Relaxed structures from a DFT study of these cases:
- MoO2Cl2 adsorbed on a full inhibitor layer of dichlorodimethylsilane (bound by SiMe2Cl2 + H* → SiC2H6Cl* + HCl; 2.8 per nm²) on amorphous SiO2 with 4.1 OH per nm²
- the reaction O-H* + MoO2Cl2 → O-MoO2Cl* + HCl at a full inhibitor layer of dichlorodimethylsilane (bound by SiMe2Cl2 + H* → SiC2H6Cl* + HCl; 2.8 per nm²) on amorphous SiO2 with 4.1 OH per nm²
- the reaction O-[C2H6ClSi]* + MoO2Cl2 → O-MoOCl2(O[C2H6ClSi])* at a full inhibitor layer of dichlorodimethylsilane (bound by SiMe2Cl2 + H* → SiC2H6Cl* + HCl; 2.8 per nm²) on amorphous SiO2 with 4.1 OH per nm²
- MoO2Cl2 adsorbed on a full inhibitor layer of dichlorodimethylsilane (bound by SiMe2Cl2 + H* → SiC2H6Cl* + HCl; 2.8 per nm²), less one molecule per cell, on amorphous SiO2 with 4.1 OH per nm²
- the reaction O-H* + MoO2Cl2 → O-MoO2Cl* + HCl at a full inhibitor layer of dichlorodimethylsilane (bound by SiMe2Cl2 + H* → SiC2H6Cl* + HCl; 2.8 per nm²), less one molecule per cell, on amorphous SiO2 with 4.1 OH per nm²
- the reaction O-[C2H6ClSi]* + MoO2Cl2 → O-MoOCl2(O[C2H6ClSi])* at a full inhibitor layer of dichlorodimethylsilane (bound by SiMe2Cl2 + H* → SiC2H6Cl* + HCl; 2.8 per nm²), less one molecule per cell, on amorphous SiO2 with 4.1 OH per nm²

They can include metastable forms and reference structures, such as a clean host or a free molecule. Learned potentials proposed many of the starting structures, and made any amorphous part.

A slab (C8Cl6H32MoO62Si33), relaxed in r2SCAN+rVV10 with the first 34 atoms held:
142
Lattice="12.0481 0 0 -0.1842 12.0409 0 0 0 30" pbc="T T F"
H 6.495 8.504 6
H 1.397 2.37 6.221
H 5.891 4.253 6.189
H 11.44 11.547 6.235
O 0.269 11.591 6.618
O 0.771 2.226 6.933
O 8.161 3.645 7.092
H 10.633 4.226 7.212
Si 6.606 3.958 7.436
Si 6.571 8.685 7.449
Si 0.771 0.764 7.654
O 7.192 10.182 7.744
H 2.94 4.14 7.884
Si 9.444 3.98 8.027
O 5.941 2.668 8.148
O 7.549 7.546 8.092
O 5.076 8.57 8.086
O 2.237 0.405 8.21
O 6.488 5.182 8.481
O 9.145 0.083 8.704
O 11.695 0.874 8.784
O 9.067 5.368 8.81
O 3.884 10.753 8.875
O 9.703 2.679 8.951
Si 7.654 6.183 8.968
Si 7.948 10.878 9.001
Si 3.326 0.06 9.346
Si 10.2 1.178 9.301
Si 4.285 9.267 9.312
O 8.806 9.659 9.647
O 2.968 8.441 9.835
O 6.863 11.426 10.101
O 5.329 9.28 10.562
O 2.308 11.819 10.685
Si 3.012 4.306 9.327
O 3.049 5.9 9.466
O 4.474 1.16 9.662
Si 5.357 2.516 9.658
O 4.366 3.736 9.992
O 1.786 3.631 10.145
O 7.296 6.475 10.508
Si 2.867 7.026 10.577
O 6.538 2.66 10.765
O 10.344 1.095 10.904
Si 9.197 9.477 11.215
O 1.412 6.789 11.261
O 10.676 10.026 11.477
O 11.729 3.28 11.551
O 4.127 7.052 11.609
Si 1.295 3.326 11.66
O 9.015 7.963 11.736
Si 7.114 11.487 11.724
O 9.05 3.181 11.753
Si 10.455 2.362 11.919
Si 7.67 7.078 11.948
Si 4.98 8.415 11.936
O 7.923 0.888 12.013
Si 7.604 2.464 11.965
Si 1.991 0.312 12.118
O 8.192 10.367 12.101
O 1.975 1.944 12.195
O 0.294 11.865 12.309
O 6.42 7.96 12.519
O 1.69 4.582 12.645
Si 1.159 6.122 12.716
Si 11.422 10.639 12.769
O 5.941 11.283 12.832
O 4.005 9.294 12.877
O 7.983 5.881 12.975
O 2.714 11.621 13.235
O 11.672 6.14 13.271
O 0.28 9.394 13.27
O 10.746 1.832 13.411
O 7.07 2.843 13.447
O 1.903 7.174 13.721
H 4.905 4.631 13.806
O 10.406 11.258 13.891
Si 3.34 10.31 13.953
Si 1.134 8.498 14.308
Si 10.245 0.717 14.468
Si 8.514 5.635 14.476
Si 5.895 11.403 14.474
O 9.228 4.173 14.609
O 8.677 1.01 14.685
Si 7.358 1.948 14.797
Si 11.241 6.54 14.798
O 9.644 6.76 14.846
O 6.119 0.913 14.907
C 4.69 4.482 14.866
O 2.262 9.497 14.872
H 10.111 4.133 14.996
H 3.635 4.718 15.023
O 4.472 10.826 14.959
H 4.842 3.429 15.106
O 0.006 7.861 15.305
O 7.029 10.551 15.254
O 7.289 5.73 15.505
Cl 4.904 7.503 15.556
O 11.643 5.307 15.779
O 10.991 0.938 15.876
Si 5.705 5.615 15.914
Cl 1.872 0.832 16.133
O 7.296 2.838 16.144
H 11.49 10.078 16.085
H 8.053 3.419 16.276
H 9.283 8.926 16.476
H 7.881 7.878 16.69
Si 0.019 0.319 16.937
Si 7.245 10.238 16.857
C 8.363 8.788 17.047
C 11.771 10.523 17.038
H 1.471 3.409 17.176
Si 11.786 5.155 17.416
H 0.675 10.096 17.357
H 2.138 5.015 17.476
H 4.984 10.925 17.545
H 5.139 9.177 17.603
C 5.633 5.341 17.738
Cl 8.212 11.876 17.714
Cl 4.838 1.791 17.798
C 1.342 4.32 17.764
C 5.661 10.111 17.807
H 11.005 10.248 17.768
Cl 10.152 3.99 17.961
H 6.149 4.416 18
H 10.682 7.286 17.96
H 4.602 5.271 18.091
H 0.39 7.438 18.053
H 8.621 8.658 18.101
H 6.116 6.17 18.262
C 11.596 6.779 18.273
C 11.898 1.06 18.616
H 0.141 2.104 18.679
H 1.474 4.078 18.82
H 10.859 0.974 18.943
H 5.884 10.168 18.875
O 2.72 11.589 19.122
H 0.473 0.487 19.307
H 11.545 6.627 19.353
Mo 3.817 0.886 19.566
O 2.749 2.005 20.221
Cl 5.335 0.283 21.113

A slab (C8Cl6H32MoO62Si33), relaxed in r2SCAN+rVV10 with the first 34 atoms held:
142
Lattice="12.0481 0 0 -0.1842 12.0409 0 0 0 30" pbc="T T F"
H 6.495 8.504 6
H 1.397 2.37 6.221
H 5.891 4.253 6.189
H 11.44 11.547 6.235
O 0.269 11.591 6.618
O 0.771 2.226 6.933
O 8.161 3.645 7.092
H 10.633 4.226 7.212
Si 6.606 3.958 7.436
Si 6.571 8.685 7.449
Si 0.771 0.764 7.654
O 7.192 10.182 7.744
H 2.94 4.14 7.884
Si 9.444 3.98 8.027
O 5.941 2.668 8.148
O 7.549 7.546 8.092
O 5.076 8.57 8.086
O 2.237 0.405 8.21
O 6.488 5.182 8.481
O 9.145 0.083 8.704
O 11.695 0.874 8.784
O 9.067 5.368 8.81
O 3.884 10.753 8.875
O 9.703 2.679 8.951
Si 7.654 6.183 8.968
Si 7.948 10.878 9.001
Si 3.326 0.06 9.346
Si 10.2 1.178 9.301
Si 4.285 9.267 9.312
O 8.806 9.659 9.647
O 2.968 8.441 9.835
O 6.863 11.426 10.101
O 5.329 9.28 10.562
O 2.308 11.819 10.685
Si 3.014 4.306 9.327
O 3.049 5.9 9.466
O 4.474 1.16 9.662
Si 5.358 2.516 9.659
O 4.368 3.736 9.992
O 1.787 3.63 10.144
O 7.296 6.475 10.508
Si 2.866 7.026 10.577
O 6.536 2.657 10.77
O 10.344 1.095 10.903
Si 9.197 9.476 11.214
O 1.412 6.789 11.261
O 11.728 3.283 11.547
O 10.677 10.025 11.475
O 4.127 7.052 11.609
Si 1.295 3.326 11.659
O 9.016 7.961 11.735
Si 7.115 11.487 11.724
O 9.048 3.181 11.752
Si 10.454 2.364 11.916
Si 7.67 7.077 11.948
Si 4.98 8.414 11.936
O 7.927 0.886 12.016
Si 7.604 2.461 11.969
Si 1.992 0.312 12.119
O 8.191 10.364 12.101
O 1.974 1.944 12.195
O 0.296 11.863 12.311
O 6.421 7.959 12.52
O 1.69 4.582 12.644
Si 1.16 6.122 12.717
Si 11.422 10.637 12.768
O 5.941 11.284 12.832
O 4.006 9.294 12.878
O 7.981 5.879 12.973
O 2.716 11.622 13.235
O 11.672 6.14 13.271
O 0.279 9.392 13.269
O 10.748 1.834 13.406
O 7.072 2.836 13.453
O 1.904 7.173 13.722
H 4.893 4.629 13.819
O 10.404 11.257 13.886
Si 3.341 10.31 13.954
Si 1.134 8.497 14.308
Si 10.255 0.718 14.466
Si 8.513 5.634 14.475
Si 5.899 11.398 14.475
O 9.228 4.173 14.609
O 8.69 1.014 14.695
Si 7.365 1.945 14.805
Si 11.239 6.54 14.797
O 9.642 6.761 14.841
O 6.129 0.905 14.916
C 4.687 4.478 14.881
O 2.262 9.497 14.871
H 10.11 4.134 15
H 3.631 4.708 15.046
O 4.474 10.824 14.959
H 4.846 3.426 15.119
O 7.033 10.538 15.248
O 0.006 7.86 15.304
O 7.287 5.726 15.503
Cl 4.904 7.502 15.562
O 11.637 5.308 15.779
O 11.027 0.942 15.859
Si 5.706 5.615 15.92
H 11.489 10.078 16.082
Cl 1.91 0.821 16.163
O 7.298 2.835 16.151
H 8.051 3.421 16.284
H 9.277 8.897 16.474
H 7.869 7.858 16.689
Si 7.255 10.227 16.849
Si 0.039 0.317 16.935
C 8.357 8.767 17.044
C 11.777 10.521 17.034
H 1.459 3.406 17.167
Si 11.785 5.158 17.416
H 0.677 10.085 17.352
H 2.136 5.009 17.462
H 5.02 10.969 17.545
H 5.122 9.216 17.592
C 5.646 5.346 17.746
Cl 8.259 11.85 17.691
C 1.34 4.317 17.755
C 5.671 10.133 17.804
H 11.01 10.254 17.765
Cl 4.921 1.761 17.912
Cl 10.15 3.997 17.967
H 6.175 4.428 18.007
H 10.684 7.288 17.974
H 0.394 7.442 18.039
H 4.62 5.264 18.108
H 8.613 8.639 18.099
H 6.123 6.182 18.262
C 11.604 6.783 18.273
C 11.901 1.06 18.61
H 0.141 2.105 18.672
H 1.477 4.074 18.81
H 10.861 0.973 18.931
H 5.893 10.177 18.873
O 2.71 11.584 19.147
H 0.474 0.492 19.306
H 11.572 6.633 19.354
Mo 3.798 0.872 19.631
O 2.71 2.009 20.219
Cl 5.198 0.259 21.285

A slab (C8Cl6H32MoO62Si33), relaxed in r2SCAN+rVV10 with the first 34 atoms held:
142
Lattice="12.0481 0 0 -0.1842 12.0409 0 0 0 30" pbc="T T F"
H 6.495 8.504 6
H 1.397 2.37 6.221
H 5.891 4.253 6.189
H 11.44 11.547 6.235
O 0.269 11.591 6.618
O 0.771 2.226 6.933
O 8.161 3.645 7.092
H 10.633 4.226 7.212
Si 6.606 3.958 7.436
Si 6.571 8.685 7.449
Si 0.771 0.764 7.654
O 7.192 10.182 7.744
H 2.94 4.14 7.884
Si 9.444 3.98 8.027
O 5.941 2.668 8.148
O 7.549 7.546 8.092
O 5.076 8.57 8.086
O 2.237 0.405 8.21
O 6.488 5.182 8.481
O 9.145 0.083 8.704
O 11.695 0.874 8.784
O 9.067 5.368 8.81
O 3.884 10.753 8.875
O 9.703 2.679 8.951
Si 7.654 6.183 8.968
Si 7.948 10.878 9.001
Si 3.326 0.06 9.346
Si 10.2 1.178 9.301
Si 4.285 9.267 9.312
O 8.806 9.659 9.647
O 2.968 8.441 9.835
O 6.863 11.426 10.101
O 5.329 9.28 10.562
O 2.308 11.819 10.685
Si 3.014 4.308 9.327
O 3.061 5.902 9.464
O 4.476 1.158 9.663
Si 5.358 2.515 9.66
O 4.366 3.733 9.992
O 1.783 3.642 10.145
O 7.295 6.475 10.507
Si 2.869 7.026 10.576
O 6.533 2.661 10.774
O 10.342 1.094 10.903
Si 9.196 9.477 11.214
O 1.411 6.787 11.251
O 11.725 3.279 11.546
O 10.676 10.026 11.469
O 4.125 7.055 11.614
Si 1.291 3.331 11.658
O 9.014 7.963 11.736
Si 7.114 11.488 11.725
O 9.048 3.182 11.755
Si 10.452 2.36 11.918
Si 7.67 7.077 11.948
Si 4.979 8.417 11.937
O 7.928 0.887 12.011
Si 7.604 2.461 11.972
Si 1.988 0.318 12.114
O 8.192 10.367 12.101
O 1.977 1.951 12.192
O 0.288 11.88 12.294
O 6.422 7.961 12.519
O 1.675 4.586 12.649
Si 1.147 6.128 12.708
Si 11.428 10.644 12.753
O 5.943 11.29 12.836
O 4.006 9.301 12.877
O 7.982 5.875 12.971
O 11.654 6.165 13.246
O 0.308 9.409 13.236
O 2.705 11.624 13.234
O 10.743 1.83 13.41
O 7.082 2.829 13.462
O 1.892 7.172 13.72
H 4.945 4.498 13.834
O 10.416 11.25 13.885
Si 3.336 10.316 13.953
Si 1.133 8.508 14.293
Si 10.253 0.707 14.465
Si 8.509 5.637 14.475
Si 5.895 11.399 14.48
O 9.233 4.181 14.625
O 8.684 0.986 14.687
Si 7.371 1.934 14.813
Si 11.229 6.566 14.775
O 9.631 6.771 14.839
O 6.128 0.905 14.929
C 4.704 4.407 14.895
O 2.262 9.496 14.872
H 10.126 4.153 14.992
H 3.646 4.653 15.013
O 4.464 10.834 14.959
H 4.849 3.37 15.197
O -0.018 7.895 15.277
O 7.016 10.527 15.256
O 7.278 5.725 15.497
Cl 4.856 7.446 15.519
O 11.663 5.336 15.745
O 11.012 0.933 15.866
Si 5.697 5.585 15.912
H 11.4 10.044 16.142
Cl 1.895 0.697 16.176
O 7.338 2.825 16.16
H 8.088 3.423 16.248
H 9.251 8.902 16.481
H 7.857 7.85 16.715
Si 0.007 0.292 16.948
Si 7.204 10.204 16.861
H 1.484 3.369 17.058
C 8.337 8.767 17.06
C 11.674 10.505 17.09
H 2.235 4.946 17.308
Si 11.888 5.19 17.372
H 0.548 10.041 17.443
H 5.062 9.171 17.495
C 1.424 4.29 17.64
H 4.978 10.927 17.625
C 5.645 5.328 17.74
Cl 8.157 11.858 17.722
C 5.617 10.059 17.792
H 10.88 10.284 17.806
Cl 4.763 1.691 17.945
H 0.605 7.453 17.943
Cl 10.24 4.095 17.996
H 6.24 4.449 17.991
H 10.891 7.354 18.006
H 4.627 5.17 18.099
H 8.601 8.646 18.113
C 11.814 6.819 18.237
H 6.064 6.19 18.263
C 11.911 1.083 18.605
H 0.128 2.136 18.61
H 1.597 4.053 18.691
H 5.839 10.004 18.86
H 10.886 0.989 18.97
H 0.523 0.56 19.301
H 11.857 6.667 19.317
Mo 5.813 1.658 19.928
Cl 7.822 2.673 19.946
O 5.952 0.078 20.475
O 4.83 2.454 21.03

A slab (C8Cl4H32O60Si33), relaxed in r2SCAN+rVV10 with the first 34 atoms held:
137
Lattice="12.0481 0 0 -0.1842 12.0409 0 0 0 27.5" pbc="T T F"
H 6.495 8.504 6
H 1.397 2.37 6.221
H 5.891 4.253 6.189
H 11.44 11.547 6.235
O 0.269 11.591 6.618
O 0.771 2.226 6.933
O 8.161 3.645 7.092
H 10.633 4.226 7.212
Si 6.606 3.958 7.436
Si 6.571 8.685 7.449
Si 0.771 0.764 7.654
O 7.192 10.182 7.743
H 2.94 4.14 7.884
Si 9.444 3.98 8.027
O 5.941 2.668 8.148
O 7.549 7.546 8.092
O 5.076 8.57 8.086
O 2.237 0.405 8.21
O 6.488 5.182 8.481
O 9.145 0.083 8.704
O 11.695 0.874 8.784
O 9.067 5.368 8.81
O 3.884 10.753 8.875
O 9.703 2.679 8.951
Si 7.654 6.183 8.968
Si 7.948 10.878 9
Si 3.326 0.06 9.347
Si 10.2 1.178 9.301
Si 4.285 9.267 9.312
O 8.806 9.659 9.647
O 2.968 8.441 9.835
O 6.863 11.426 10.101
O 5.329 9.28 10.562
O 2.308 11.819 10.685
Si 3.016 4.305 9.327
O 3.047 5.9 9.466
O 4.473 1.161 9.662
Si 5.359 2.515 9.66
O 4.371 3.738 9.992
O 1.791 3.628 10.144
O 7.293 6.475 10.507
Si 2.864 7.026 10.576
O 6.536 2.651 10.771
O 10.341 1.094 10.904
Si 9.195 9.476 11.215
O 1.408 6.791 11.258
O 11.725 3.283 11.534
O 10.673 10.026 11.48
O 4.125 7.05 11.608
Si 1.291 3.326 11.656
O 9.012 7.961 11.737
Si 7.113 11.486 11.724
O 9.045 3.181 11.751
Si 10.453 2.367 11.912
Si 7.666 7.077 11.949
Si 4.976 8.414 11.935
O 7.926 0.883 12.026
Si 7.603 2.459 11.973
Si 1.99 0.311 12.119
O 8.188 10.363 12.101
O 1.97 1.945 12.196
O 0.294 11.865 12.309
O 6.415 7.957 12.523
O 1.677 4.583 12.643
Si 1.149 6.124 12.712
Si 11.416 10.643 12.771
O 5.935 11.279 12.824
O 3.997 9.289 12.874
O 7.973 5.879 12.976
O 2.712 11.619 13.236
O 11.66 6.146 13.264
O 0.272 9.398 13.277
O 10.752 1.846 13.403
O 7.075 2.839 13.455
H 4.92 4.808 13.665
O 1.895 7.172 13.72
O 10.401 11.27 13.888
Si 3.339 10.307 13.953
Si 1.128 8.498 14.308
Si 10.267 0.734 14.471
Si 8.496 5.641 14.482
Si 5.901 11.396 14.467
O 9.208 4.181 14.624
O 8.706 1.04 14.719
C 4.682 4.574 14.705
Si 7.364 1.949 14.811
Si 11.225 6.545 14.791
O 9.628 6.77 14.842
O 6.134 0.902 14.907
H 4.831 3.506 14.864
H 3.623 4.798 14.857
O 2.261 9.493 14.872
H 10.094 4.143 15.007
O 4.479 10.817 14.953
O 7.046 10.548 15.237
O 0 7.858 15.303
O 7.266 5.74 15.506
Cl 4.902 7.535 15.665
O 11.077 0.957 15.844
O 11.615 5.308 15.771
Si 5.671 5.609 15.871
H 11.42 10.092 16.059
Cl 1.97 0.77 16.212
O 7.265 2.836 16.156
H 8.012 3.425 16.308
H 9.187 8.82 16.53
H 7.724 7.856 16.726
Si 7.245 10.266 16.849
Si 0.07 0.304 16.922
C 11.763 10.508 17.005
C 8.25 8.741 17.083
H 1.467 3.438 17.167
H 0.663 10.035 17.268
H 2.112 5.059 17.432
Si 11.761 5.165 17.407
H 4.944 9.591 17.457
C 1.333 4.355 17.743
C 5.527 5.172 17.658
H 5.192 11.327 17.674
Cl 8.381 11.817 17.658
H 5.891 4.158 17.828
H 11.02 10.247 17.762
C 5.655 10.345 17.79
Cl 10.154 3.975 17.969
H 4.489 5.228 17.99
H 10.62 7.273 17.966
H 0.326 7.463 18.025
H 8.481 8.612 18.143
H 6.114 5.864 18.266
C 11.552 6.787 18.263
C 11.955 1.043 18.604
H 0.142 2.103 18.637
H 1.483 4.134 18.8
H 5.863 10.196 18.853
H 10.939 0.905 18.979
H 0.593 0.517 19.273
H 11.524 6.638 19.345

A slab (C8Cl6H32MoO62Si33), relaxed in r2SCAN+rVV10 with the first 34 atoms held:
142
Lattice="12.0481 0 0 -0.1842 12.0409 0 0 0 30" pbc="T T F"
H 6.495 8.504 6
H 1.397 2.37 6.221
H 5.891 4.253 6.189
H 11.44 11.547 6.235
O 0.269 11.591 6.618
O 0.771 2.226 6.933
O 8.161 3.645 7.092
H 10.633 4.226 7.212
Si 6.606 3.958 7.436
Si 6.571 8.685 7.449
Si 0.771 0.764 7.654
O 7.192 10.182 7.744
H 2.94 4.14 7.884
Si 9.444 3.98 8.027
O 5.941 2.668 8.148
O 7.549 7.546 8.092
O 5.076 8.57 8.086
O 2.237 0.405 8.21
O 6.488 5.182 8.481
O 9.145 0.083 8.704
O 11.695 0.874 8.784
O 9.067 5.368 8.81
O 3.884 10.753 8.875
O 9.703 2.679 8.951
Si 7.654 6.183 8.968
Si 7.948 10.878 9.001
Si 3.326 0.06 9.346
Si 10.2 1.178 9.301
Si 4.285 9.267 9.312
O 8.806 9.659 9.647
O 2.968 8.441 9.835
O 6.863 11.426 10.101
O 5.329 9.28 10.562
O 2.308 11.819 10.685
Si 3.001 4.315 9.326
O 3.01 5.907 9.486
O 4.473 1.165 9.665
Si 5.354 2.526 9.665
O 4.359 3.746 9.985
O 1.772 3.633 10.135
O 7.335 6.457 10.522
Si 2.845 7.035 10.6
O 6.518 2.682 10.802
O 10.32 1.09 10.907
Si 9.209 9.489 11.212
O 1.399 6.798 11.313
O 10.688 10.055 11.432
O 11.728 3.275 11.551
O 4.123 7.052 11.613
Si 1.301 3.337 11.657
O 9.034 7.978 11.747
Si 7.112 11.481 11.717
O 9.039 3.181 11.795
Si 10.451 2.357 11.909
Si 4.976 8.417 11.932
O 7.879 0.894 12.043
Si 7.579 2.473 12.01
Si 7.692 7.084 11.961
Si 2.002 0.34 12.111
O 8.22 10.394 12.099
O 2.006 1.969 12.185
O 0.286 11.941 12.272
O 6.434 7.976 12.487
O 1.702 4.581 12.648
Si 11.455 10.673 12.707
Si 1.155 6.113 12.773
O 3.968 9.303 12.841
O 5.916 11.222 12.779
O 8.01 5.911 13.024
O 0.386 9.454 13.122
O 2.71 11.653 13.241
O 10.727 1.873 13.422
O 11.698 6.05 13.409
O 7.088 2.846 13.52
O 1.881 7.193 13.763
Si 3.328 10.322 13.933
O 10.448 11.261 13.854
H 9.97 3.864 14.215
Si 1.119 8.562 14.252
Si 5.899 11.332 14.42
Si 10.28 0.703 14.463
Si 8.528 5.624 14.529
H 4.76 4.382 14.571
O 8.708 0.978 14.683
O 6.133 0.839 14.837
Si 7.367 1.875 14.821
O 9.224 4.152 14.751
Si 11.278 6.59 14.914
O 9.674 6.713 14.911
O 2.242 9.538 14.859
O 4.482 10.782 14.936
O 7.062 10.478 15.147
Cl 5.043 7.545 15.188
O -0.1 8.052 15.194
O 7.331 5.671 15.58
C 4.686 4.514 15.654
O 11.053 0.928 15.843
H 3.653 4.787 15.883
H 4.888 3.559 16.134
O 11.854 5.616 16.069
Si 5.818 5.884 16.169
H 11.782 10.143 16.177
Cl 1.928 1.045 16.299
O 7.341 2.622 16.255
H 2.657 6.806 16.362
H 9.416 8.97 16.38
H 9.409 4.002 16.595
H 8.101 7.818 16.585
Si 7.304 10.141 16.739
C 8.501 8.766 16.938
Si 0.067 0.425 16.986
H 1.755 8.13 17.099
C -0.109 10.63 17.137
C 2.054 7.091 17.225
H 5.089 9.25 17.312
Si 0.606 5.969 17.483
Cl 8.354 11.785 17.549
H 1.355 3.628 17.579
H 0.836 10.276 17.553
H 5.187 10.977 17.645
C 5.734 10.037 17.7
H 11.133 10.307 17.8
Cl 9.375 4.07 17.901
C 5.945 6.389 17.943
O 5.643 1.106 17.959
H 6.081 7.466 18.014
H 8.764 8.65 17.991
Mo 6.829 2.287 18.063
H 2.695 7.042 18.11
C 1.106 4.4 18.31
H 6.79 5.898 18.424
H 11.429 2.265 18.466
O 5.967 3.661 18.495
H 5.046 6.118 18.495
C 11.723 1.228 18.595
Cl 11.335 7.009 18.695
H 5.959 9.839 18.75
H 1.99 4.578 18.926
H 0.319 4.023 18.959
H 10.888 0.702 19.062
H 0.53 1.185 19.272
Cl 7.966 1.844 20.002

A slab (C8Cl5H31MoO62Si33), relaxed in r2SCAN+rVV10 with the first 34 atoms held:
140
Lattice="12.0481 0 0 -0.1842 12.0409 0 0 0 30" pbc="T T F"
H 6.495 8.504 6
H 1.397 2.37 6.221
H 5.891 4.253 6.189
H 11.44 11.547 6.235
O 0.269 11.591 6.618
O 0.771 2.226 6.933
O 8.161 3.645 7.092
H 10.633 4.226 7.212
Si 6.606 3.958 7.436
Si 6.571 8.685 7.449
Si 0.771 0.764 7.654
O 7.192 10.182 7.744
H 2.94 4.14 7.884
Si 9.444 3.98 8.027
O 5.941 2.668 8.148
O 7.549 7.546 8.092
O 5.076 8.57 8.086
O 2.237 0.405 8.21
O 6.488 5.182 8.481
O 9.145 0.083 8.704
O 11.695 0.874 8.784
O 9.067 5.368 8.81
O 3.884 10.753 8.875
O 9.703 2.679 8.951
Si 7.654 6.183 8.968
Si 7.948 10.878 9.001
Si 3.326 0.06 9.346
Si 10.2 1.178 9.301
Si 4.285 9.267 9.312
O 8.806 9.659 9.647
O 2.968 8.441 9.835
O 6.863 11.426 10.101
O 5.329 9.28 10.562
O 2.308 11.819 10.685
Si 3.008 4.306 9.324
O 3.043 5.901 9.46
O 4.474 1.16 9.662
Si 5.352 2.519 9.656
O 4.363 3.738 9.991
O 1.782 3.625 10.134
O 7.306 6.47 10.511
Si 2.865 7.025 10.574
O 6.531 2.663 10.766
O 10.317 1.094 10.907
Si 9.208 9.481 11.212
O 1.411 6.788 11.256
O 11.723 3.278 11.53
O 10.686 10.033 11.477
O 4.133 7.043 11.599
Si 1.29 3.325 11.651
O 9.014 7.971 11.741
Si 7.107 11.473 11.723
O 9.032 3.174 11.761
Si 10.447 2.369 11.914
Si 4.977 8.411 11.933
Si 7.58 2.477 11.979
Si 7.678 7.072 11.955
Si 1.987 0.312 12.118
O 7.849 0.89 12.085
O 8.223 10.392 12.095
O 1.971 1.944 12.188
O 0.29 11.872 12.321
O 6.419 7.949 12.52
O 1.697 4.579 12.631
Si 1.162 6.118 12.713
Si 11.404 10.655 12.781
O 5.933 11.163 12.801
O 3.973 9.278 12.859
O 8.009 5.874 12.977
O 2.714 11.62 13.232
O 11.681 6.116 13.273
O 0.248 9.408 13.296
O 10.747 1.846 13.401
O 7.049 2.903 13.459
O 1.9 7.182 13.711
Si 3.326 10.298 13.943
O 10.376 11.29 13.891
H 4.665 5.077 14
Si 1.117 8.495 14.309
Si 5.895 11.341 14.436
Si 10.264 0.757 14.484
Si 8.496 5.639 14.499
O 6.126 0.875 14.738
O 9.13 4.147 14.66
O 8.71 1.119 14.772
Si 7.328 1.954 14.762
Si 11.265 6.494 14.811
O 9.672 6.712 14.868
O 2.246 9.499 14.867
O 4.472 10.796 14.945
H 4.899 3.72 15.109
C 4.631 4.773 15.051
O 0.002 7.845 15.304
O 7.043 10.558 15.26
H 3.598 4.878 15.39
H 9.649 4.008 15.464
O 7.274 5.886 15.501
Cl 4.962 7.783 15.572
O 11.732 5.305 15.804
O 11.077 0.959 15.856
Si 5.727 5.911 16.011
H 11.601 10.126 16.031
Cl 1.987 0.901 16.149
O 7.067 2.731 16.189
H 9.459 9.034 16.303
H 8.145 7.9 16.608
Si 7.357 10.204 16.836
Si 0.13 0.355 16.903
C 8.588 8.843 16.929
C -0.145 10.555 16.984
H 1.534 3.415 17.266
H 0.817 10.125 17.267
Si 11.834 5.162 17.435
H 4.952 10.237 17.437
O 5.455 0.661 17.594
H 2.183 5.012 17.617
Mo 6.032 2.231 17.685
O 4.648 3.186 17.709
H 11.157 10.259 17.725
Cl 8.351 11.875 17.651
Cl 10.159 4.013 17.924
C 1.368 4.32 17.851
C 5.838 5.864 17.859
C 5.876 9.914 17.912
H 10.721 7.294 17.965
H 8.916 8.736 17.966
H 0.428 7.439 18.082
H 5.787 8.852 18.134
H 6.488 5.062 18.212
H 6.301 6.8 18.182
C 11.628 6.785 18.293
H 4.871 5.765 18.35
C 11.997 1.073 18.593
H 0.05 2.153 18.621
H 5.988 10.461 18.849
H 1.446 4.07 18.91
H 11.018 0.811 19
H 0.716 0.638 19.238
H 11.565 6.635 19.373
Cl 7.109 2.56 19.649
